Relaxed structures: Fm-3m MgO(100) on F-43m NbFeSb(100)

4 cells of MgO(100) on 2 of NbFeSb(100), with [01-1] along [001]; the film is strained by −0.1% and −0.1% in the plane and +0.3% along its normal. The learned potential PET-MAD placed the film on the substrate, for up to three pairs of terminations. DFT then relaxed up to 6 Å on each side of the interface, with the rest of the substrate held and the rest of the film rigid, and the same atoms of each slab alone.

The strained slab of Fm-3m MgO(100) alone (36 Mg and 36 O atoms), relaxed in r2SCAN+rVV10:
72
Lattice="4.1792 4.1792 0 -4.1792 4.1792 0 0 0 30.24" pbc="T T F"
O -0.026 2.094 6.69
Mg 2.064 2.094 6.73
O -2.115 4.184 6.69
Mg -0.026 4.184 6.73
O 2.064 4.184 6.69
Mg 4.153 4.184 6.73
O -0.026 6.274 6.69
Mg 2.064 6.274 6.73
Mg -0.026 2.095 8.812
O 2.064 2.094 8.819
Mg -2.115 4.184 8.812
O -0.026 4.184 8.819
Mg 2.064 4.184 8.812
O 4.153 4.184 8.819
Mg -0.026 6.274 8.812
O 2.064 6.274 8.819
O -0.026 2.095 10.919
Mg 2.064 2.095 10.919
O -2.115 4.184 10.919
Mg -0.026 4.184 10.919
O 2.064 4.184 10.919
Mg 4.154 4.184 10.919
O -0.026 6.274 10.919
Mg 2.064 6.274 10.919
Mg -0.026 2.095 13.021
O 2.064 2.095 13.021
Mg -2.115 4.184 13.021
O -0.026 4.184 13.021
Mg 2.064 4.184 13.021
O 4.154 4.184 13.021
Mg -0.026 6.274 13.021
O 2.064 6.274 13.021
O -0.026 2.095 15.12
Mg 2.064 2.095 15.12
O -2.115 4.184 15.12
Mg -0.026 4.184 15.12
O 2.064 4.184 15.12
Mg 4.154 4.184 15.12
O -0.026 6.274 15.12
Mg 2.064 6.274 15.12
Mg -0.026 2.095 17.219
O 2.064 2.095 17.219
Mg -2.115 4.184 17.219
O -0.026 4.184 17.219
Mg 2.064 4.184 17.219
O 4.154 4.184 17.219
Mg -0.026 6.274 17.219
O 2.064 6.274 17.219
O -0.027 2.094 19.303
Mg 2.063 2.093 19.32
O -2.116 4.183 19.303
Mg -0.027 4.183 19.32
O 2.063 4.183 19.303
Mg 4.152 4.183 19.32
O -0.027 6.273 19.303
Mg 2.063 6.272 19.32
Mg -0.027 2.093 21.416
O 2.062 2.093 21.397
Mg -2.116 4.182 21.416
O -0.027 4.182 21.397
Mg 2.063 4.182 21.416
O 4.152 4.182 21.397
Mg -0.027 6.272 21.416
O 2.062 6.272 21.397
O -0.026 2.092 23.521
Mg 2.063 2.091 23.505
O -2.116 4.181 23.521
Mg -0.026 4.181 23.505
O 2.063 4.181 23.521
Mg 4.153 4.181 23.505
O -0.027 6.271 23.521
Mg 2.063 6.271 23.505
